Tetragonal Na4SrS2F2 from first principles

This crystal was built from Na4SrTe2F2 (P4/mmm; itself a randomly generated crystal) by replacing Te by S.

The geometry is from PBE+D3(BJ) (Quantum ESPRESSO, 45 Ry cutoff) under symmetry constraints. Single-point runs followed with the hybrid HSE06@PBE (GPAW), r2SCAN+D3(BJ) (VASP) and all-electron LDA (FLEUR).

Computing times, on virtual CPUs of a shared server
Method | k-points | One run
PBE+D3(BJ) (Quantum ESPRESSO) | 5×5×2 | 3 min on 1 CPU
LDA (FLEUR) | 5×5×2 | not given
r2SCAN+D3(BJ) (VASP) | 5×5×2 | not given
HSE06@PBE (GPAW) | 3×3×1 | not given
One run is the wall time to compute the 9-atom cell from scratch, at fixed geometry with those k-points, plus any analysis of its bands, orbitals and charges, which differs between methods.

The HSE06@PBE k-mesh misses a band edge, which was reached by a step of 0.26 eV along the PBE+D3(BJ) bands. The formation energy's elemental references include the S8 molecule.

The crystal is tetragonal (P4/mmm). Its primitive cell in extended XYZ format, in Å:
9
Lattice="4.236 0 0 0 4.236 0 0 0 12.7712" pbc="T T T"
F 0 0 10.376
F 0 0 2.395
Na 2.118 0 1.67
Na 0 2.118 1.67
Na 2.118 0 11.101
Na 0 2.118 11.101
Sr 2.118 2.118 6.386
S 2.118 2.118 0
S 0 0 6.386

Na has 2 F at 2.24 and 2 S at 2.70 Å; Sr has 4 S at 3.00 Å.

Property | Method and value
Band gap (eV) | PBE+D3(BJ) gives 1.77, HSE06@PBE gives 2.69, r2SCAN+D3(BJ) gives 2.11, LDA gives 1.54
Formation energy (eV/atom) | PBE+D3(BJ) gives −1.841
Volume per atom (Å³) | PBE+D3(BJ) gives 25.46
Harmonic-mean electron mass (m_e) | PBE+D3(BJ) gives 0.493, r2SCAN+D3(BJ) gives 0.538, LDA gives 0.459
Highest TO phonon at Γ (cm⁻¹) | PBE+D3(BJ) gives 320

In PBE+D3(BJ) the gap is nearly direct; the valence edge is mainly S p. Local-orbital PBE+D4 in the program CP2K disagrees on the volume per atom, giving 27.28 Å³.

At 0 K, PBE+D3(BJ) finds it unstable, with imaginary vibration at the zone centre (down to 28i cm⁻¹).